Relaxed structures from a DFT study of the reaction GaCl(g) → GaCl* (adsorption of a growth species) on H-covered AlN(0001)

They can include metastable forms and reference structures, such as a clean host or a free molecule. Learned potentials proposed many of the starting structures, and made any amorphous part.

A slab (Al48B3ClF9GaH18N48), relaxed in r2SCAN+rVV10 with the first 45 atoms held:
128
Lattice="10.7519 0 0 -5.3759 9.3114 0 0 0 27.5" pbc="T T F"
F 3.006 1.156 6
F 8.248 2.026 6
F -0.502 3.026 6
F -2.37 4.259 6
F 2.872 5.129 6
F 4.874 6.13 6
F 3.006 7.363 6
F -2.504 8.233 6
F -0.502 9.234 6
B 3.584 0 6.457
B -1.792 3.104 6.457
B 3.584 6.208 6.457
H 8.96 0 6.987
H 0.896 1.552 6.987
H 6.272 1.552 6.987
H 3.584 3.104 6.987
H 0.896 4.656 6.987
H 6.272 4.656 6.987
H -1.792 6.208 6.987
H -4.48 7.76 6.987
H 0.896 7.76 6.987
N 3.584 0 7.997
N 8.96 0 7.997
N 0.896 1.552 7.997
N 6.272 1.552 7.997
N -1.792 3.104 7.997
N 3.584 3.104 7.997
N 0.896 4.656 7.997
N 6.272 4.656 7.997
N -1.792 6.208 7.997
N 3.584 6.208 7.997
N -4.48 7.76 7.997
N 0.896 7.76 7.997
Al 1.792 0 8.585
Al 7.168 0 8.585
Al -0.896 1.552 8.585
Al 4.48 1.552 8.585
Al 1.792 3.104 8.585
Al 7.168 3.104 8.585
Al -0.896 4.656 8.585
Al 4.48 4.656 8.585
Al -3.584 6.208 8.585
Al 1.792 6.208 8.585
Al -0.896 7.76 8.585
Al 4.48 7.76 8.585
N 1.785 0 10.467
N 7.166 0 10.461
N -0.891 1.55 10.474
N 4.481 1.557 10.467
N 1.793 3.102 10.461
N 7.164 3.104 10.474
N -0.894 4.661 10.476
N 4.482 4.651 10.476
N -3.583 6.209 10.461
N 1.788 6.207 10.474
N -0.895 7.754 10.467
N 4.485 7.762 10.474
Al 3.581 0 11.082
Al 8.962 0 11.079
Al 0.902 1.548 11.097
Al 6.264 1.554 11.088
Al -1.791 3.104 11.087
Al 3.584 3.1 11.094
Al 0.898 4.652 11.089
Al 6.274 4.659 11.088
Al -1.792 6.212 11.094
Al 3.585 6.208 11.086
Al -4.474 7.763 11.097
Al 0.889 7.757 11.088
N 8.96 0 12.948
N 3.58 0 12.968
N 0.905 1.549 12.972
N 6.262 1.552 12.961
N -1.792 3.103 13
N 3.581 3.098 12.967
N 0.901 4.651 12.962
N 6.277 4.661 12.963
N -1.795 6.213 12.967
N 3.584 6.208 13
N -4.471 7.763 12.972
N 0.886 7.76 12.961
Al 1.797 0 13.622
Al 7.167 0 13.568
Al -0.877 1.525 13.567
Al 4.469 1.548 13.601
Al 1.794 3.1 13.62
Al 7.138 3.103 13.566
Al 4.495 4.628 13.571
Al -0.881 4.684 13.57
Al -3.582 6.212 13.62
Al 1.762 6.208 13.566
Al -0.906 7.764 13.602
Al 4.499 7.787 13.567
N 7.167 0 15.42
N 1.795 0 15.5
N 9.853 1.532 15.459
N 4.479 1.555 15.478
N 1.794 3.106 15.479
N 7.158 3.096 15.471
N -0.882 4.657 15.459
N 4.494 4.654 15.459
N -3.582 6.206 15.479
N 1.782 6.215 15.47
N -0.897 7.757 15.479
N 4.476 7.779 15.46
Al -1.785 3.101 15.727
Al 3.591 6.21 15.728
Al 3.585 0 16.09
Al 8.93 0.001 16.137
Al 6.267 1.526 16.073
Al 0.891 7.785 16.073
Al 0.904 1.56 16.174
Al 3.575 3.107 16.169
Al 0.906 4.637 16.174
Al 6.283 4.675 16.174
Al -1.801 6.204 16.169
Al -4.472 7.752 16.175
H 8.792 -0.001 17.733
H 6.352 1.386 17.707
H 0.773 1.612 17.75
H 3.619 3.203 17.746
H -1.757 6.109 17.746
H 6.148 7.699 17.75
H 0.977 7.925 17.706
H 6.281 4.581 17.753
H 0.906 4.732 17.753
Cl 3.667 0 18.263
Ga 6.296 0 19.107

A slab (Al48B3ClF9GaH18N48), relaxed in r2SCAN+rVV10 with the first 45 atoms held:
128
Lattice="10.7519 0 0 -5.3759 9.3114 0 0 0 27.5" pbc="T T F"
F 3.006 1.156 6
F 8.248 2.026 6
F -0.502 3.026 6
F -2.37 4.259 6
F 2.872 5.129 6
F 4.874 6.13 6
F 3.006 7.363 6
F -2.504 8.233 6
F -0.502 9.234 6
B 3.584 0 6.457
B -1.792 3.104 6.457
B 3.584 6.208 6.457
H 8.96 0 6.987
H 0.896 1.552 6.987
H 6.272 1.552 6.987
H 3.584 3.104 6.987
H 0.896 4.656 6.987
H 6.272 4.656 6.987
H -1.792 6.208 6.987
H -4.48 7.76 6.987
H 0.896 7.76 6.987
N 3.584 0 7.997
N 8.96 0 7.997
N 0.896 1.552 7.997
N 6.272 1.552 7.997
N -1.792 3.104 7.997
N 3.584 3.104 7.997
N 0.896 4.656 7.997
N 6.272 4.656 7.997
N -1.792 6.208 7.997
N 3.584 6.208 7.997
N -4.48 7.76 7.997
N 0.896 7.76 7.997
Al 1.792 0 8.585
Al 7.168 0 8.585
Al -0.896 1.552 8.585
Al 4.48 1.552 8.585
Al 1.792 3.104 8.585
Al 7.168 3.104 8.585
Al -0.896 4.656 8.585
Al 4.48 4.656 8.585
Al -3.584 6.208 8.585
Al 1.792 6.208 8.585
Al -0.896 7.76 8.585
Al 4.48 7.76 8.585
N -0.892 1.547 10.476
N 4.482 1.557 10.468
N 1.791 3.102 10.459
N 7.165 3.105 10.476
N -0.894 4.662 10.475
N 4.482 4.654 10.475
N -3.583 6.21 10.462
N 1.787 6.209 10.477
N -0.892 7.751 10.465
N 4.483 7.764 10.477
N -3.593 9.309 10.465
N 1.791 9.31 10.459
Al 8.957 -0.001 11.089
Al 0.902 1.546 11.094
Al 6.27 1.549 11.085
Al -1.787 3.105 11.085
Al 3.583 3.102 11.086
Al 0.898 4.654 11.087
Al 6.274 4.66 11.086
Al -1.791 6.214 11.097
Al 3.583 6.211 11.088
Al -4.476 7.763 11.099
Al 0.889 7.762 11.097
Al -1.796 9.305 11.075
N 8.95 0 12.964
N 0.909 1.546 12.968
N 6.271 1.546 12.957
N -1.785 3.105 12.998
N 3.579 3.103 12.959
N 0.902 4.651 12.961
N 6.273 4.66 12.964
N -1.796 6.214 12.972
N 3.584 6.212 13.004
N -4.474 7.76 12.975
N 0.886 7.768 12.972
N -1.798 9.3 12.953
Al 7.146 3.1 13.547
Al 7.16 0.001 13.614
Al -0.872 1.522 13.566
Al 4.47 1.535 13.558
Al 1.792 3.098 13.608
Al 4.489 4.633 13.557
Al -0.877 4.689 13.571
Al -3.582 6.212 13.618
Al 1.757 6.214 13.572
Al -0.905 7.766 13.624
Al 4.497 7.791 13.578
Al -3.573 9.307 13.624
N 4.472 1.55 15.408
N 7.174 3.108 15.447
N 7.151 0.019 15.488
N -0.885 1.538 15.453
N 1.807 3.1 15.478
N -0.872 4.661 15.463
N 4.483 4.653 15.47
N 1.777 6.211 15.459
N 7.157 6.191 15.486
N -0.904 7.75 15.492
N 4.469 7.782 15.472
N -3.588 9.3 15.493
Al -1.769 3.102 15.71
Al 3.573 6.222 15.731
Al 3.586 0.002 16.142
Al 6.238 1.554 16.076
Al 3.588 3.072 16.059
Al 6.282 4.659 16.116
Al 8.935 0.017 16.174
Al 0.912 1.543 16.174
Al 0.917 4.643 16.172
Al -1.799 6.208 16.175
Al -4.475 7.754 16.178
Al 0.879 7.771 16.178
H 3.702 0.181 17.725
H 3.857 3.059 17.708
H 6.147 4.368 17.731
H 8.915 0.099 17.754
H 0.849 1.613 17.752
H 0.98 4.665 17.751
H -1.843 6.065 17.751
H 6.178 7.648 17.755
H 0.971 7.756 17.757
Ga 5.551 2.473 18.303
Cl 5.347 2.806 20.383

A slab (Al48B3ClF9GaH18N48), relaxed in r2SCAN+rVV10 with the first 45 atoms held:
128
Lattice="10.7519 0 0 -5.3759 9.3114 0 0 0 27.5" pbc="T T F"
F 3.006 1.156 6
F 8.248 2.026 6
F -0.502 3.026 6
F -2.37 4.259 6
F 2.872 5.129 6
F 4.874 6.13 6
F 3.006 7.363 6
F -2.504 8.233 6
F -0.502 9.234 6
B 3.584 0 6.457
B -1.792 3.104 6.457
B 3.584 6.208 6.457
H 8.96 0 6.987
H 0.896 1.552 6.987
H 6.272 1.552 6.987
H 3.584 3.104 6.987
H 0.896 4.656 6.987
H 6.272 4.656 6.987
H -1.792 6.208 6.987
H -4.48 7.76 6.987
H 0.896 7.76 6.987
N 3.584 0 7.997
N 8.96 0 7.997
N 0.896 1.552 7.997
N 6.272 1.552 7.997
N -1.792 3.104 7.997
N 3.584 3.104 7.997
N 0.896 4.656 7.997
N 6.272 4.656 7.997
N -1.792 6.208 7.997
N 3.584 6.208 7.997
N -4.48 7.76 7.997
N 0.896 7.76 7.997
Al 1.792 0 8.585
Al 7.168 0 8.585
Al -0.896 1.552 8.585
Al 4.48 1.552 8.585
Al 1.792 3.104 8.585
Al 7.168 3.104 8.585
Al -0.896 4.656 8.585
Al 4.48 4.656 8.585
Al -3.584 6.208 8.585
Al 1.792 6.208 8.585
Al -0.896 7.76 8.585
Al 4.48 7.76 8.585
N 7.17 0.001 10.461
N 9.856 1.547 10.477
N 4.483 1.554 10.475
N 1.792 3.103 10.459
N 7.165 3.102 10.475
N 4.486 4.649 10.466
N -0.896 4.659 10.475
N -3.584 6.21 10.461
N 1.784 6.209 10.466
N -0.895 7.756 10.475
N 4.485 7.768 10.464
N -3.588 9.309 10.477
Al 3.584 0 11.092
Al 0.895 1.55 11.086
Al 6.273 1.551 11.092
Al -1.792 3.103 11.092
Al 3.586 3.106 11.085
Al 0.896 4.658 11.085
Al 6.273 4.657 11.088
Al -1.793 6.208 11.093
Al 3.586 6.212 11.068
Al 0.897 7.761 11.088
Al 6.266 7.757 11.098
Al 3.585 9.305 11.098
N 3.587 6.213 12.946
N 3.583 0.001 13.01
N 0.896 1.552 12.959
N 6.271 1.551 12.97
N -1.791 3.104 13.01
N 3.582 3.107 12.957
N 0.899 4.656 12.957
N 6.277 4.661 12.958
N -1.792 6.207 12.97
N 0.898 7.767 12.958
N 6.263 7.752 12.975
N 3.582 9.3 12.974
Al 9.868 1.519 13.577
Al 4.491 1.581 13.577
Al 1.792 3.104 13.585
Al 7.137 3.109 13.58
Al -0.876 4.68 13.577
Al 4.482 4.667 13.566
Al 1.8 6.215 13.566
Al 7.166 6.208 13.618
Al -0.876 7.735 13.58
Al 4.473 7.748 13.622
Al -3.619 9.306 13.577
Al 1.793 9.31 13.618
N 1.794 3.108 15.447
N 4.492 4.651 15.418
N 1.782 6.216 15.418
N 1.773 0.002 15.47
N 7.161 0.004 15.476
N -0.884 1.537 15.47
N 4.471 1.571 15.491
N 7.161 3.101 15.478
N -0.875 4.658 15.49
N -3.577 6.204 15.476
N 4.47 7.742 15.505
N -0.895 7.752 15.478
Al 8.963 3.094 15.743
Al -1.803 9.309 15.743
Al 3.575 3.146 16.077
Al 0.937 4.669 16.077
Al 6.259 4.673 16.146
Al 3.569 6.181 16.072
Al 0.917 7.757 16.146
Al 6.283 1.534 16.183
Al 0.906 1.57 16.16
Al -1.813 6.208 16.183
Al 6.267 7.738 16.179
Al 3.568 9.296 16.179
H 0.946 1.637 17.743
H 3.475 3.364 17.715
H 6.159 4.641 17.731
H 1.175 4.692 17.715
H 0.939 7.655 17.731
H 8.95 0.058 17.758
H 6.214 1.558 17.762
H -1.758 6.161 17.762
H -4.425 7.78 17.758
Ga 2.994 5.184 18.297
Cl 2.79 4.832 20.375

A slab (Al48B3ClF9GaH18N48), relaxed in r2SCAN+rVV10 with the first 45 atoms held:
128
Lattice="10.7519 0 0 -5.3759 9.3114 0 0 0 27.5" pbc="T T F"
F 3.006 1.156 6
F 8.248 2.026 6
F -0.502 3.026 6
F -2.37 4.259 6
F 2.872 5.129 6
F 4.874 6.13 6
F 3.006 7.363 6
F -2.504 8.233 6
F -0.502 9.234 6
B 3.584 0 6.457
B -1.792 3.104 6.457
B 3.584 6.208 6.457
H 8.96 0 6.987
H 0.896 1.552 6.987
H 6.272 1.552 6.987
H 3.584 3.104 6.987
H 0.896 4.656 6.987
H 6.272 4.656 6.987
H -1.792 6.208 6.987
H -4.48 7.76 6.987
H 0.896 7.76 6.987
N 3.584 0 7.997
N 8.96 0 7.997
N 0.896 1.552 7.997
N 6.272 1.552 7.997
N -1.792 3.104 7.997
N 3.584 3.104 7.997
N 0.896 4.656 7.997
N 6.272 4.656 7.997
N -1.792 6.208 7.997
N 3.584 6.208 7.997
N -4.48 7.76 7.997
N 0.896 7.76 7.997
Al 1.792 0 8.585
Al 7.168 0 8.585
Al -0.896 1.552 8.585
Al 4.48 1.552 8.585
Al 1.792 3.104 8.585
Al 7.168 3.104 8.585
Al -0.896 4.656 8.585
Al 4.48 4.656 8.585
Al -3.584 6.208 8.585
Al 1.792 6.208 8.585
Al -0.896 7.76 8.585
Al 4.48 7.76 8.585
N 1.789 0.001 10.475
N 7.168 0 10.459
N -0.893 1.55 10.475
N 4.48 1.557 10.477
N 1.794 3.103 10.461
N 7.164 3.106 10.477
N 4.485 4.647 10.464
N -0.896 4.659 10.475
N -3.584 6.206 10.461
N 1.784 6.206 10.466
N -0.896 7.756 10.475
N 4.485 7.766 10.466
Al 3.584 0.001 11.092
Al 0.897 1.553 11.092
Al 6.271 1.553 11.086
Al -1.792 3.104 11.092
Al 3.585 3.11 11.098
Al 0.896 4.654 11.089
Al 6.266 4.658 11.098
Al -1.793 6.208 11.092
Al 3.586 6.204 11.068
Al -4.479 7.758 11.088
Al 0.896 7.757 11.085
Al 3.586 9.31 11.085
N 3.587 6.202 12.946
N 3.585 0 13.01
N 0.896 1.553 12.97
N 6.272 1.552 12.959
N 3.582 3.115 12.974
N 8.959 3.103 13.01
N 0.898 4.648 12.958
N 6.263 4.663 12.974
N -1.792 6.209 12.97
N -4.475 7.754 12.958
N 0.899 7.76 12.957
N 3.582 9.309 12.957
Al 7.168 0 13.585
Al 9.867 1.523 13.577
Al 4.492 1.585 13.577
Al 1.793 3.106 13.618
Al 7.133 3.11 13.577
Al -0.876 4.68 13.58
Al 4.473 4.668 13.622
Al 1.8 6.2 13.566
Al 7.166 6.208 13.618
Al -0.876 7.735 13.577
Al 4.482 7.749 13.566
Al -3.615 9.307 13.58
N 1.782 6.199 15.418
N 4.492 7.764 15.418
N 1.794 9.308 15.447
N 1.785 0.003 15.478
N 9.847 1.533 15.49
N 4.491 1.567 15.469
N 1.785 3.1 15.476
N 7.149 3.101 15.47
N -0.895 4.663 15.478
N 4.47 4.673 15.505
N -3.577 6.212 15.476
N -0.875 7.758 15.49
Al 3.587 0.01 15.743
Al 8.949 3.106 15.743
Al 0.917 4.659 16.146
Al 3.569 6.234 16.072
Al 0.937 7.747 16.077
Al 6.259 7.743 16.146
Al 3.575 9.27 16.077
Al 6.282 1.534 16.16
Al 0.907 1.57 16.183
Al 3.568 3.119 16.179
Al 6.267 4.677 16.179
Al -1.813 6.207 16.183
H 6.321 1.467 17.743
H 0.939 4.761 17.731
H 1.175 7.724 17.715
H 6.16 7.775 17.731
H 3.475 9.052 17.715
H 0.838 1.546 17.762
H 3.574 3.046 17.758
H 6.328 4.635 17.758
H -1.757 6.254 17.762
Ga 2.993 7.23 18.297
Cl 2.788 7.583 20.375
